Relaxed point defects in Bi2O3 (P21/c)

Each is one defect in a periodic cell, named by the atoms that it adds and removes. Nearby atoms may have rearranged, and its site needn't be the most stable one. Unless it was free, the lattice is the bulk crystal's, which may come from another functional.

Sn in place of one Bi atom (Bi47O72Sn, atomic moments summing to 0.8 μB), loosely relaxed in r2SCAN:
120
Lattice="0.0014 0 13.8411 8.8022 -8.2238 -6.912 8.8022 8.2238 -6.912" pbc="T T T"
O 14.827 0.291 -10.286
Bi 15.609 -1.52 -9.415
Bi 12.29 -3.766 -8.819
Bi 12.284 4.464 -8.847
O 13.642 -1.63 -8.357
Bi 12.615 0.351 -8.433
O 10.711 -0.404 -7.773
O 16.601 -0.422 -7.757
O 10.17 -3.823 -6.975
O 10.181 4.368 -6.974
O 13.285 3.846 -6.864
Bi 14.144 -2.589 -5.974
Bi 8.255 -2.536 -5.997
O 12.739 0.413 -6.031
Bi 8.267 5.622 -5.971
O 15.684 1.64 -5.47
O 9.819 1.653 -5.459
Bi 16.713 -0.341 -5.357
O 9.7 -6.535 -5.327
Bi 10.835 -0.338 -5.349
Bi 11.147 -4.423 -4.993
Bi 11.163 3.779 -4.991
O 6.324 -2.457 -4.884
O 12.206 -2.456 -4.877
O 6.314 5.769 -4.895
Bi 7.864 1.525 -4.383
Bi 13.748 1.52 -4.381
Sn 7.853 -6.841 -4.304
O 9.319 -3.533 -4.312
O 9.251 4.506 -4.315
O 8.71 -0.239 -3.519
O 14.588 -0.242 -3.492
O 8.727 7.925 -3.496
O 5.939 0.268 -3.383
O 11.814 0.258 -3.37
O 5.396 -4.493 -2.593
O 11.287 -4.517 -2.589
O 5.399 3.713 -2.581
O 11.291 3.723 -2.575
Bi 6.782 -1.498 -2.518
Bi 12.668 -1.504 -2.508
O 8.282 -5.788 -2.258
Bi 9.368 -3.771 -1.961
O 8.358 2.468 -2
O 14.233 2.466 -1.998
Bi 9.378 4.457 -1.899
O 10.685 -1.671 -1.462
Bi 9.689 0.343 -1.531
Bi 3.799 0.364 -1.515
Bi 15.564 0.355 -1.514
O 4.828 -1.633 -1.431
Bi 6.389 -5.625 -0.993
O 7.78 -0.399 -0.856
Bi 6.399 2.61 -0.923
Bi 12.28 2.609 -0.913
O 1.887 -0.376 -0.842
O 13.66 -0.402 -0.828
O 7.274 -3.896 -0.106
O 13.112 -3.856 -0.054
O 7.255 4.37 -0.057
O 10.341 -4.376 0.06
O 4.479 3.873 0.077
O 10.359 3.853 0.082
Bi 5.313 -2.61 0.919
Bi 11.189 -2.609 0.931
O 9.811 0.415 0.876
O 3.892 0.474 0.89
O 15.694 0.481 0.941
Bi 11.231 5.598 0.964
O 6.874 1.659 1.448
Bi 7.899 -0.332 1.548
O 12.763 1.663 1.46
Bi 1.988 -0.285 1.587
Bi 13.794 -0.314 1.567
Bi 8.216 -4.463 1.901
Bi 8.235 3.78 1.933
O 9.231 -2.468 2.007
O 3.367 -2.445 1.995
O 9.264 5.758 2.032
Bi 4.932 1.538 2.539
Bi 10.806 1.526 2.534
O 6.306 -3.725 2.568
O 12.171 -3.71 2.601
O 6.323 4.524 2.6
O 12.205 4.481 2.605
O 5.775 -0.236 3.395
O 11.663 -0.23 3.407
O 8.882 0.267 3.531
O 8.867 -7.958 3.552
O 3.003 0.27 3.556
O 8.336 -4.521 4.338
O 8.348 3.719 4.346
Bi 3.871 -1.5 4.392
Bi 9.733 -1.499 4.39
Bi 9.724 6.733 4.423
O 11.264 -5.748 4.95
O 5.421 2.471 4.923
O 11.281 2.47 4.92
Bi 6.426 -3.757 4.997
Bi 6.437 4.46 5.018
Bi 0.902 0.322 5.366
Bi 6.757 0.356 5.38
O 1.923 -1.637 5.485
O 7.777 -1.635 5.457
O 7.772 6.583 5.504
Bi 9.288 -5.583 6.034
Bi 3.458 2.603 5.998
Bi 9.331 2.605 6.004
O 4.858 -0.409 6.059
O 4.339 -3.862 6.858
O 7.406 -4.304 6.977
O 7.412 3.862 7.002
O 1.011 0.421 7.801
O 6.878 0.411 7.797
O 3.947 1.655 8.377
Bi 4.967 -0.331 8.476
Bi 5.287 3.781 8.849
Bi 5.364 -4.487 8.854
Bi 1.991 1.52 9.465
O 2.842 -0.242 10.334

Ca in place of one Bi atom (Bi23CaO36, charge -1), loosely relaxed in r2SCAN:
60
Lattice="5.8686 -8.2238 0.0057 2.9336 8.2238 -6.9177 2.935 8.2238 6.9234" pbc="T T T"
Bi 4.957 7.892 -5.363
Bi 5.292 3.775 -5.01
O 6.308 5.764 -4.896
Bi 7.864 1.541 -4.337
O 3.4 4.536 -4.315
O 2.851 7.975 -3.52
O 5.944 0.24 -3.38
O 5.95 8.467 -3.376
O 5.427 3.711 -2.594
O 5.6 12.002 -2.624
Bi 6.795 -1.533 -2.531
Bi 6.811 6.708 -2.53
O 8.295 2.355 -2.086
O 2.495 2.472 -1.979
Ca 9.388 4.421 -1.874
Bi 3.52 4.459 -1.905
O 4.85 -1.655 -1.456
Bi 3.797 0.317 -1.532
O 10.607 6.501 -1.461
O 4.866 6.575 -1.46
Bi 3.802 8.581 -1.542
Bi 6.435 2.58 -0.972
Bi 6.388 10.876 -0.984
Bi 6.4 -5.591 -0.905
O 7.798 -0.464 -0.856
O 1.891 -0.441 -0.85
O 7.773 7.815 -0.863
O 7.345 4.355 -0.159
O 7.226 -3.824 -0.051
O 7.289 12.605 -0.078
O 4.477 -4.346 0.06
O 4.495 3.891 0.075
O 4.535 12.029 0.146
O 3.93 0.426 0.88
Bi 5.339 5.639 0.933
O 9.801 8.642 0.878
O 3.926 8.651 0.887
Bi 5.335 13.816 0.907
Bi 5.349 -2.597 0.955
O 6.887 1.642 1.447
O 1.023 1.67 1.499
Bi 7.909 7.895 1.55
O 6.883 9.872 1.517
Bi 7.896 -0.345 1.564
Bi 8.269 3.769 1.857
Bi 2.345 3.801 2.021
O 3.407 5.792 2.033
O 9.244 5.76 2.001
Bi 4.946 1.536 2.532
O 6.337 4.49 2.542
Bi 4.935 9.729 2.551
O 6.294 -3.654 2.651
O 5.782 -0.23 3.393
O 5.758 7.949 3.413
O 8.843 0.208 3.555
O 8.39 3.727 4.327
Bi 3.795 6.648 4.414
O 5.482 2.447 4.907
Bi 6.459 4.444 4.982
Bi 6.76 0.329 5.399

Ca in place of one Bi atom (Bi23CaO36, charge +1), loosely relaxed in r2SCAN:
60
Lattice="5.8686 -8.2238 0.0057 2.9336 8.2238 -6.9177 2.935 8.2238 6.9234" pbc="T T T"
Bi 5.032 7.938 -5.317
Bi 5.279 3.78 -5.036
O 6.163 5.859 -4.953
O 3.381 4.481 -4.325
Bi 7.813 1.497 -4.235
O 2.923 7.974 -3.532
O 6.03 0.339 -3.405
O 5.988 8.437 -3.348
O 5.498 11.77 -2.861
O 5.402 3.677 -2.569
Bi 6.799 -1.497 -2.528
Bi 6.826 6.683 -2.505
O 8.222 2.325 -2.12
O 2.431 2.487 -1.973
Bi 3.507 4.441 -1.924
Ca 9.334 4.39 -1.846
O 4.854 -1.595 -1.47
Bi 3.781 0.374 -1.534
O 10.653 6.472 -1.47
Bi 3.847 8.537 -1.517
O 4.89 6.548 -1.44
Bi 6.402 -5.552 -0.882
O 7.803 -0.458 -0.864
Bi 6.398 2.533 -0.945
O 7.797 7.787 -0.862
Bi 6.416 10.812 -0.92
O 1.885 -0.389 -0.845
O 7.318 4.32 -0.148
O 7.311 12.578 -0.107
O 4.461 -4.244 0.064
O 7.261 -3.795 0.061
O 4.396 3.789 0.137
O 4.588 12.009 0.083
Bi 5.206 -2.435 0.917
O 4.045 0.292 0.9
Bi 5.321 5.509 0.935
O 3.931 8.59 0.896
O 9.819 8.636 0.864
Bi 5.343 13.813 0.886
O 6.859 9.895 1.298
O 6.91 1.642 1.478
Bi 7.929 7.877 1.478
Bi 7.861 -0.319 1.579
O 1.445 1.975 1.595
Bi 8.28 3.767 1.87
O 9.232 5.775 1.931
Bi 2.095 3.926 2.046
O 3.373 5.62 2.075
Bi 4.932 9.72 2.504
Bi 4.933 1.537 2.556
O 6.353 4.437 2.553
O 6.136 -3.529 2.686
O 5.803 -0.222 3.402
O 5.821 7.999 3.404
O 3.017 8.449 3.536
O 8.421 3.746 4.37
Bi 3.834 6.697 4.45
O 5.505 2.419 4.941
Bi 6.445 4.428 4.981
Bi 6.79 0.319 5.386

Ca in place of one Bi atom (Bi23CaO36, atomic moments summing to 0.9 μB), loosely relaxed in r2SCAN:
60
Lattice="5.8686 -8.2238 0.0057 2.9336 8.2238 -6.9177 2.935 8.2238 6.9234" pbc="T T T"
Bi 4.986 7.904 -5.341
Bi 5.291 3.772 -5.022
O 6.247 5.801 -4.912
Bi 7.847 1.529 -4.286
O 3.396 4.512 -4.326
O 2.892 7.978 -3.525
O 5.995 0.283 -3.396
O 5.963 8.449 -3.364
O 5.537 11.873 -2.7
O 5.417 3.703 -2.585
Bi 6.794 -1.519 -2.526
Bi 6.824 6.695 -2.52
O 8.258 2.339 -2.124
O 2.465 2.488 -1.968
Ca 9.358 4.4 -1.864
Bi 3.518 4.462 -1.92
O 4.851 -1.627 -1.469
Bi 3.788 0.344 -1.53
O 10.624 6.49 -1.469
O 4.87 6.569 -1.456
Bi 3.827 8.566 -1.532
Bi 6.415 2.57 -0.965
Bi 6.397 10.825 -0.957
Bi 6.386 -5.581 -0.905
O 7.806 -0.464 -0.861
O 7.783 7.81 -0.86
O 1.885 -0.407 -0.846
O 7.358 4.328 -0.165
O 7.302 12.578 -0.098
O 7.219 -3.813 -0.005
O 4.463 -4.303 0.058
O 4.465 3.868 0.095
O 4.569 12.016 0.104
Bi 5.291 -2.536 0.939
O 3.97 0.38 0.885
Bi 5.328 5.612 0.944
O 3.929 8.62 0.895
O 9.825 8.635 0.869
Bi 5.341 13.815 0.894
O 6.88 9.877 1.44
O 6.892 1.644 1.465
Bi 7.929 7.888 1.519
Bi 7.879 -0.332 1.57
O 1.176 1.803 1.606
Bi 8.269 3.767 1.859
Bi 2.236 3.831 2.031
O 9.246 5.76 1.967
O 3.41 5.74 2.06
Bi 4.938 1.538 2.541
O 6.345 4.478 2.542
Bi 4.939 9.723 2.531
O 6.237 -3.598 2.659
O 5.782 -0.227 3.395
O 5.779 7.964 3.413
O 8.857 0.215 3.549
O 8.397 3.729 4.343
Bi 3.814 6.677 4.433
O 5.486 2.441 4.906
Bi 6.448 4.439 4.981
Bi 6.773 0.323 5.392

P in place of one O atom (Bi24O35P, charge -1), loosely relaxed in r2SCAN:
60
Lattice="5.8686 -8.2238 0.0057 2.9336 8.2238 -6.9177 2.935 8.2238 6.9234" pbc="T T T"
Bi 4.971 7.868 -5.375
Bi 5.327 3.728 -4.992
O 6.31 5.731 -4.907
Bi 7.877 1.489 -4.385
O 3.387 4.451 -4.363
O 2.866 7.954 -3.506
O 5.933 0.19 -3.407
O 5.928 8.524 -3.405
O 5.642 11.8 -2.658
O 5.332 3.645 -2.616
Bi 6.799 -1.546 -2.501
Bi 6.789 6.741 -2.484
O 8.362 2.379 -2.085
O 2.457 2.473 -1.987
Bi 9.54 4.375 -2.031
Bi 3.475 4.453 -1.911
Bi 3.826 0.338 -1.522
O 10.684 6.543 -1.505
Bi 3.812 8.597 -1.534
O 4.844 -1.636 -1.396
O 4.839 6.604 -1.412
Bi 6.412 2.604 -0.963
Bi 6.357 -5.617 -0.933
O 1.916 -0.439 -0.86
O 7.725 7.992 -0.907
Bi 6.486 10.724 -0.938
O 7.797 -0.392 -0.836
P 7.423 4.861 -0.221
O 7.242 -3.86 -0.098
O 7.323 12.507 -0.065
O 4.587 11.977 0.027
O 4.472 -4.365 0.089
O 4.374 3.955 0.116
O 3.93 0.44 0.874
O 9.815 8.58 0.861
O 3.937 8.655 0.895
Bi 5.362 13.762 0.922
Bi 5.339 -2.628 0.968
Bi 5.223 5.754 0.996
O 0.983 1.598 1.394
O 6.855 1.731 1.457
Bi 7.925 7.839 1.548
O 6.937 9.82 1.48
Bi 7.855 -0.279 1.552
Bi 2.382 3.737 1.834
Bi 8.222 3.778 2.057
O 3.125 5.775 2.093
O 9.393 5.728 2.171
O 6.238 -3.914 2.509
Bi 4.96 9.749 2.528
Bi 4.907 1.557 2.553
O 6.268 4.561 2.671
O 5.812 -0.2 3.382
O 5.779 7.969 3.405
O 8.883 0.299 3.542
O 8.354 3.843 4.42
Bi 3.841 6.725 4.361
O 5.534 2.451 4.909
Bi 6.392 4.502 5.055
Bi 6.774 0.357 5.375

P in place of one O atom (Bi24O35P, charge +1), loosely relaxed in r2SCAN:
60
Lattice="5.8686 -8.2238 0.0057 2.9336 8.2238 -6.9177 2.935 8.2238 6.9234" pbc="T T T"
Bi 4.996 7.863 -5.342
Bi 5.311 3.715 -4.997
O 6.317 5.741 -4.87
Bi 7.943 1.541 -4.433
O 3.41 4.546 -4.257
O 2.912 7.981 -3.569
O 5.995 0.226 -3.39
O 5.999 8.537 -3.428
O 5.342 3.341 -2.677
O 5.438 11.916 -2.586
Bi 6.821 -1.538 -2.517
Bi 6.827 6.699 -2.497
O 8.445 2.333 -2.127
O 2.445 2.413 -2.055
Bi 3.634 4.367 -1.992
Bi 9.415 4.406 -1.938
Bi 3.753 0.283 -1.558
O 4.811 6.541 -1.626
Bi 3.905 8.538 -1.626
O 10.564 6.535 -1.452
O 4.88 -1.666 -1.41
Bi 6.547 2.039 -1.104
Bi 6.396 -5.606 -0.927
O 7.766 -0.233 -0.925
O 7.749 7.941 -0.893
Bi 6.427 10.756 -0.907
O 1.86 -0.449 -0.842
P 6.731 4.509 -0.319
O 7.293 -3.87 -0.031
O 7.186 12.549 -0.02
O 5.105 4.246 0.106
O 4.402 12.065 0.123
O 4.498 -4.379 0.151
O 3.951 0.42 0.819
O 9.889 8.639 0.833
O 3.993 8.456 0.916
Bi 5.331 -2.606 0.964
Bi 5.333 13.809 0.964
O 6.892 1.655 1.361
Bi 5.241 6.182 1.36
O 1.105 1.683 1.488
Bi 8.008 7.909 1.521
O 6.881 9.874 1.466
Bi 7.834 -0.328 1.596
Bi 2.348 3.733 1.938
Bi 8.116 3.871 1.951
O 3.298 5.787 2.139
O 9.284 5.803 2.098
Bi 4.916 1.516 2.503
Bi 4.901 9.72 2.527
O 6.344 -3.752 2.633
O 6.279 4.793 2.77
O 5.871 -0.19 3.337
O 5.693 7.857 3.313
O 8.825 0.225 3.554
O 8.318 3.749 4.41
Bi 3.735 6.66 4.492
O 5.412 2.477 4.908
Bi 6.424 4.5 5.076
Bi 6.749 0.403 5.343

P in place of one O atom (Bi24O35P, charge +3), loosely relaxed in r2SCAN:
60
Lattice="5.8686 -8.2238 0.0057 2.9336 8.2238 -6.9177 2.935 8.2238 6.9234" pbc="T T T"
Bi 5.008 7.981 -5.332
Bi 5.238 3.79 -5.096
O 5.949 5.994 -5.122
O 3.32 4.448 -4.31
Bi 7.615 1.461 -4.21
O 8.644 -0.272 -3.507
O 6.004 8.48 -3.36
O 5.887 0.23 -3.296
Bi 6.777 -1.558 -2.492
O 5.406 3.699 -2.55
Bi 6.772 6.652 -2.534
O 5.426 11.996 -2.493
O 2.413 2.478 -2.098
O 8.345 2.466 -1.958
Bi 3.527 4.487 -1.957
Bi 9.366 4.484 -1.761
Bi 3.83 0.487 -1.559
O 4.804 6.531 -1.506
Bi 3.808 8.539 -1.537
O 4.727 -1.6 -1.376
Bi 9.639 8.431 -1.433
O 10.733 6.532 -1.315
Bi 6.331 -5.834 -1.234
Bi 6.419 2.636 -0.872
Bi 6.395 10.736 -0.912
O 7.804 -0.483 -0.821
O 1.892 -0.15 -0.797
O 7.718 7.661 -0.817
O 7.315 4.432 -0.129
O 7.157 12.537 -0.069
O 4.196 -4.145 0.027
O 7.011 -4.074 -0.027
O 4.442 3.986 0.138
O 4.384 12.17 0.102
Bi 4.965 -2.271 0.738
Bi 5.481 5.741 0.827
O 4.089 0.209 0.903
O 4.08 8.524 0.861
O 9.768 8.602 0.945
Bi 5.343 13.906 0.991
O 7.083 1.58 1.437
O 6.962 9.903 1.434
P 6.758 -4.475 1.509
Bi 8.037 -0.405 1.547
O 0.786 2.142 1.5
Bi 7.868 7.842 1.598
Bi 8.268 3.798 1.933
O 9.266 5.824 2.086
O 3.663 5.903 2.199
Bi 3.312 3.808 2.367
O 6.339 4.535 2.481
Bi 4.973 9.782 2.471
Bi 5.18 1.267 2.569
O 5.881 -0.53 3.481
O 5.833 8.061 3.452
O 8.921 0.355 3.602
O 8.299 3.737 4.314
Bi 3.928 6.854 4.495
O 5.365 2.392 4.918
Bi 6.31 4.409 4.947

P in place of one O atom (Bi24O35P, atomic moments summing to 0.7 μB), loosely relaxed in r2SCAN:
60
Lattice="5.8686 -8.2238 0.0057 2.9336 8.2238 -6.9177 2.935 8.2238 6.9234" pbc="T T T"
Bi 4.965 7.894 -5.371
Bi 5.34 3.737 -4.998
O 6.307 5.75 -4.912
Bi 7.856 1.468 -4.393
O 3.401 4.464 -4.357
O 2.858 7.945 -3.508
O 5.928 0.189 -3.407
O 5.916 8.555 -3.41
O 5.335 3.61 -2.625
O 5.589 11.847 -2.638
Bi 6.799 -1.54 -2.491
Bi 6.777 6.767 -2.51
O 8.374 2.387 -2.11
O 2.455 2.465 -1.978
Bi 9.555 4.369 -2.003
Bi 3.494 4.438 -1.914
O 10.614 6.497 -1.564
Bi 3.813 0.34 -1.524
Bi 3.815 8.592 -1.541
O 4.836 -1.641 -1.369
O 4.829 6.6 -1.416
Bi 6.429 2.559 -0.999
Bi 6.361 -5.62 -0.923
O 1.891 -0.416 -0.861
O 7.715 7.992 -0.911
Bi 6.493 10.718 -0.908
O 7.78 -0.36 -0.839
P 7.426 4.844 -0.267
O 7.234 -3.863 -0.061
O 7.336 12.506 -0.069
O 4.595 11.985 0.047
O 4.472 -4.341 0.09
O 4.442 3.967 0.109
O 3.929 0.451 0.865
O 3.957 8.601 0.902
O 9.827 8.562 0.852
Bi 5.382 13.772 0.94
Bi 5.327 -2.583 0.953
Bi 5.155 5.8 1.013
O 0.987 1.641 1.415
O 6.875 1.731 1.449
Bi 7.932 7.835 1.538
O 6.933 9.818 1.457
Bi 7.848 -0.269 1.551
Bi 2.373 3.733 1.842
Bi 8.256 3.784 2.078
O 3.212 5.782 2.062
O 9.406 5.729 2.164
Bi 4.914 1.571 2.536
Bi 4.96 9.732 2.524
O 6.328 -3.764 2.605
O 6.303 4.601 2.611
O 5.795 -0.189 3.369
O 5.77 7.948 3.398
O 8.872 0.298 3.544
O 8.355 3.836 4.417
Bi 3.836 6.736 4.377
O 5.521 2.454 4.9
Bi 6.398 4.503 5.051
Bi 6.757 0.352 5.359

P in place of one O atom (Bi24O35P, charge +2, atomic moments summing to 0.7 μB), loosely relaxed in r2SCAN:
60
Lattice="5.8686 -8.2238 0.0057 2.9336 8.2238 -6.9177 2.935 8.2238 6.9234" pbc="T T T"
Bi 5.273 3.642 -4.999
O 6.334 5.677 -4.894
Bi 4.6 7.19 -4.479
Bi 7.837 1.64 -4.362
O 3.25 4.273 -4.408
O 8.654 -0.172 -3.386
O 5.937 0.242 -3.362
O 5.973 8.37 -3.293
O 5.447 11.869 -2.66
O 5.376 3.717 -2.592
Bi 6.827 -1.528 -2.5
Bi 6.901 6.683 -2.299
O 2.494 2.533 -2.093
O 8.287 2.457 -1.992
Bi 9.405 4.391 -2.012
Bi 3.471 4.494 -1.962
Bi 4.051 0.399 -1.861
O 4.813 -1.605 -1.493
O 10.712 6.531 -1.478
O 4.918 6.659 -1.269
Bi 3.757 8.644 -1.31
Bi 6.41 -5.507 -0.998
Bi 6.414 10.775 -0.965
Bi 6.352 2.704 -0.888
O 7.719 -0.412 -0.791
O 1.979 -0.14 -0.805
O 7.85 7.876 -0.793
O 7.285 -3.753 -0.131
O 7.165 4.498 -0.059
O 7.273 12.52 -0.121
O 4.501 -4.337 0.017
O 4.476 11.954 -0.023
O 4.373 3.98 0.089
P 2.21 0.724 0.532
O 3.784 0.739 0.689
Bi 5.305 13.698 0.845
Bi 5.299 -2.589 0.947
O 3.836 8.659 0.948
O 9.814 8.668 0.917
Bi 5.319 5.69 0.951
O 6.858 9.842 1.43
Bi 7.944 7.843 1.518
Bi 7.775 -0.289 1.636
O 6.807 1.687 1.553
Bi 2.403 3.821 1.821
Bi 8.185 3.811 1.954
O 9.252 5.76 1.954
O 3.341 5.774 2.202
O 6.285 -3.796 2.517
Bi 4.934 9.847 2.513
O 6.256 4.488 2.606
Bi 4.936 1.594 2.718
O 5.746 8.019 3.388
O 5.789 -0.213 3.487
O 8.821 0.263 3.585
O 8.385 3.87 4.291
Bi 3.819 6.698 4.302
O 5.482 2.447 4.828
Bi 6.418 4.51 5.005
Bi 6.867 0.352 5.431

C in place of one O atom (Bi24CO35, charge -2), loosely relaxed in r2SCAN:
60
Lattice="5.8686 -8.2238 0.0057 2.9336 8.2238 -6.9177 2.935 8.2238 6.9234" pbc="T T T"
Bi 4.91 7.945 -5.417
Bi 5.31 3.736 -4.949
O 6.423 5.631 -4.804
Bi 7.942 1.612 -4.457
O 3.363 4.48 -4.308
O 8.645 -0.242 -3.522
O 5.937 8.448 -3.386
O 5.802 0.138 -3.348
Bi 6.787 -1.558 -2.552
O 5.417 3.723 -2.58
O 5.427 11.912 -2.552
Bi 6.779 6.682 -2.546
O 8.393 2.48 -1.963
O 2.579 2.413 -1.94
Bi 3.48 4.432 -1.884
Bi 9.392 4.471 -1.885
Bi 3.799 8.571 -1.599
Bi 3.865 0.301 -1.538
O 4.815 6.571 -1.469
O 4.843 -1.712 -1.409
O 10.742 6.576 -1.431
O 1.929 -0.427 -0.912
O 7.779 -0.423 -0.877
Bi 6.417 2.619 -0.917
O 7.784 7.803 -0.876
Bi 6.407 10.809 -0.905
Bi 6.455 -5.718 -0.808
O 7.274 -3.834 -0.078
O 7.27 4.385 -0.095
O 7.253 12.573 -0.034
O 4.505 -4.391 0.071
O 4.51 3.882 0.06
O 4.512 12.082 0.086
Bi 5.361 -2.608 0.944
O 4.023 0.302 0.874
Bi 5.325 5.683 0.914
O 3.922 8.748 0.851
O 9.765 8.684 0.875
Bi 5.386 13.838 0.94
C 1.091 1.768 1.369
Bi 7.936 -0.349 1.521
O 6.858 1.686 1.455
O 6.841 9.849 1.478
Bi 7.894 7.869 1.555
Bi 2.323 3.673 1.919
Bi 8.206 3.794 1.964
O 9.262 5.779 1.991
O 3.428 5.965 1.968
Bi 4.917 1.472 2.513
O 6.342 -3.667 2.637
O 6.269 4.555 2.565
Bi 4.913 9.756 2.571
O 5.788 -0.267 3.401
O 5.759 7.966 3.39
O 8.872 0.256 3.525
O 8.345 3.843 4.252
Bi 3.876 6.699 4.335
O 5.436 2.445 4.931
Bi 6.47 4.461 5.013
Bi 6.752 0.345 5.392

C in place of one O atom (Bi24CO35), loosely relaxed in r2SCAN:
60
Lattice="5.8686 -8.2238 0.0057 2.9336 8.2238 -6.9177 2.935 8.2238 6.9234" pbc="T T T"
Bi 4.979 7.909 -5.463
Bi 5.35 3.736 -4.98
O 6.347 5.752 -4.989
Bi 7.854 1.497 -4.446
O 3.396 4.426 -4.435
O 2.88 7.991 -3.601
O 5.952 0.195 -3.459
O 5.996 8.465 -3.457
Bi 6.811 6.655 -2.654
O 5.495 11.826 -2.667
O 5.454 3.802 -2.62
Bi 6.803 -1.538 -2.53
O 8.367 2.387 -2.093
O 2.559 2.435 -1.989
Bi 9.481 4.385 -2.014
Bi 3.508 4.498 -2.032
O 4.801 6.57 -1.736
Bi 3.782 8.633 -1.664
Bi 3.934 0.377 -1.53
O 10.738 6.47 -1.517
O 4.919 -1.659 -1.366
Bi 6.462 -5.682 -0.968
O 7.849 -0.477 -0.902
O 1.964 -0.393 -0.902
O 7.802 7.702 -0.914
Bi 6.422 10.72 -0.895
Bi 6.492 2.884 -0.787
O 7.241 -3.867 -0.117
O 7.379 12.484 -0.113
O 4.415 4.155 -0.014
O 4.594 12.058 0.001
O 4.536 -4.412 0.123
Bi 5.017 6.133 0.666
O 3.956 0.487 0.821
O 9.861 8.538 0.834
Bi 5.415 13.842 0.849
Bi 5.42 -2.594 0.908
O 3.913 8.755 0.85
O 1.026 1.673 1.362
O 6.971 9.805 1.379
Bi 7.951 7.78 1.508
Bi 7.86 -0.214 1.553
O 6.894 1.762 1.582
Bi 2.462 3.81 1.833
O 9.386 5.737 1.949
Bi 8.453 3.692 1.989
C 6.37 4.743 2.047
O 3.289 5.883 2.003
Bi 5.027 9.719 2.522
O 6.4 -3.73 2.566
Bi 4.902 1.49 2.594
O 5.573 4.194 2.814
O 5.817 7.875 3.337
O 5.806 -0.302 3.352
O 3.05 8.487 3.516
O 8.309 3.694 4.29
Bi 3.953 6.719 4.328
O 5.488 2.354 5.023
Bi 6.407 4.354 5.229
Bi 6.789 0.244 5.377

C in place of one O atom (Bi24CO35, charge +2), loosely relaxed in r2SCAN:
60
Lattice="5.8686 -8.2238 0.0057 2.9336 8.2238 -6.9177 2.935 8.2238 6.9234" pbc="T T T"
Bi 4.977 7.863 -5.4
Bi 5.328 3.79 -4.998
O 6.327 5.794 -4.905
Bi 7.951 1.569 -4.453
O 3.444 4.581 -4.212
O 2.9 8.007 -3.582
O 6.007 0.274 -3.383
O 5.882 8.392 -3.377
Bi 6.869 6.695 -2.578
O 5.512 11.97 -2.574
Bi 6.86 -1.476 -2.512
O 5.517 3.699 -2.48
O 8.523 2.426 -2.185
O 2.502 2.464 -2.075
Bi 3.579 4.424 -2.028
Bi 9.481 4.483 -2.005
Bi 3.851 8.65 -1.67
Bi 3.9 0.346 -1.524
O 4.916 -1.643 -1.424
O 10.777 6.496 -1.358
O 4.813 6.575 -1.337
Bi 6.44 -5.619 -0.997
O 1.964 -0.427 -0.894
O 7.794 -0.301 -0.927
Bi 6.666 2.483 -0.937
O 7.802 7.782 -0.859
Bi 6.47 10.796 -0.888
O 7.249 -3.862 -0.081
O 4.428 -4.287 0.046
O 7.215 12.604 0.015
O 4.428 12.076 0.142
O 4.68 3.367 0.534
Bi 5.236 6.518 0.811
O 9.948 8.593 0.836
Bi 5.32 -2.511 0.897
O 3.997 0.305 0.877
O 3.911 8.67 0.854
Bi 5.329 13.9 0.894
C 5.471 4.243 1.052
Bi 7.869 -0.366 1.549
O 6.878 1.578 1.472
O 1.143 1.724 1.475
O 6.904 9.932 1.461
Bi 8.397 3.692 1.574
Bi 8.022 7.93 1.571
O 3.428 5.915 1.82
Bi 2.348 3.817 1.878
O 9.158 5.745 1.897
O 5.966 4.094 2.24
Bi 4.94 1.455 2.508
O 6.356 -3.623 2.61
Bi 4.947 9.77 2.572
O 5.765 -0.384 3.408
O 5.806 7.968 3.387
O 3.016 8.44 3.514
O 8.374 3.678 4.268
Bi 3.935 6.714 4.387
O 5.503 2.433 5.049
Bi 6.523 4.399 5.019
Bi 6.787 0.296 5.38

C in place of one O atom (Bi24CO35, charge +4), loosely relaxed in r2SCAN:
60
Lattice="5.8686 -8.2238 0.0057 2.9336 8.2238 -6.9177 2.935 8.2238 6.9234" pbc="T T T"
Bi 4.975 7.878 -5.419
Bi 5.354 3.743 -5.016
O 6.331 5.772 -4.902
Bi 7.903 1.521 -4.506
O 3.39 4.462 -4.3
O 2.898 8.029 -3.556
O 5.978 0.25 -3.368
O 5.919 8.497 -3.402
O 5.411 3.501 -2.563
Bi 6.781 6.725 -2.565
O 5.41 11.975 -2.61
Bi 6.846 -1.488 -2.478
O 2.423 2.41 -2.144
Bi 3.532 4.339 -2.141
Bi 9.412 4.544 -1.968
O 8.35 2.53 -1.89
Bi 3.802 8.715 -1.671
Bi 3.801 0.211 -1.571
O 4.876 -1.705 -1.431
O 10.707 6.549 -1.401
O 4.687 6.629 -1.383
Bi 6.377 -5.677 -0.986
Bi 6.475 2.129 -1.013
O 1.885 -0.528 -0.92
O 7.64 -0.035 -0.934
O 7.791 7.742 -0.855
Bi 6.389 10.825 -0.909
O 7.219 -3.938 -0.116
O 4.423 -4.371 0.038
O 7.243 12.58 -0.023
O 4.39 12.2 0.079
O 6.199 4.263 0.241
O 3.929 0.443 0.829
Bi 5.001 6.513 0.791
O 3.968 8.491 0.843
Bi 5.336 -2.611 0.906
O 9.93 8.531 0.862
Bi 5.378 13.916 0.901
O 1.038 1.677 1.344
O 6.873 1.714 1.397
O 7.013 9.818 1.416
C 6.565 4.203 1.49
Bi 7.763 -0.282 1.58
O 3.19 5.829 1.612
Bi 8.011 7.826 1.563
Bi 2.321 3.761 1.849
Bi 8.691 3.643 2.109
O 9.38 5.733 2.169
O 5.791 4.494 2.431
Bi 5.079 9.671 2.549
O 6.32 -3.765 2.574
Bi 4.871 1.479 2.558
O 5.801 7.806 3.341
O 5.735 -0.314 3.386
O 8.844 0.23 3.482
O 8.252 3.726 4.272
Bi 3.81 6.676 4.36
O 5.377 2.446 4.945
Bi 6.373 4.44 5.094
Bi 6.735 0.323 5.39
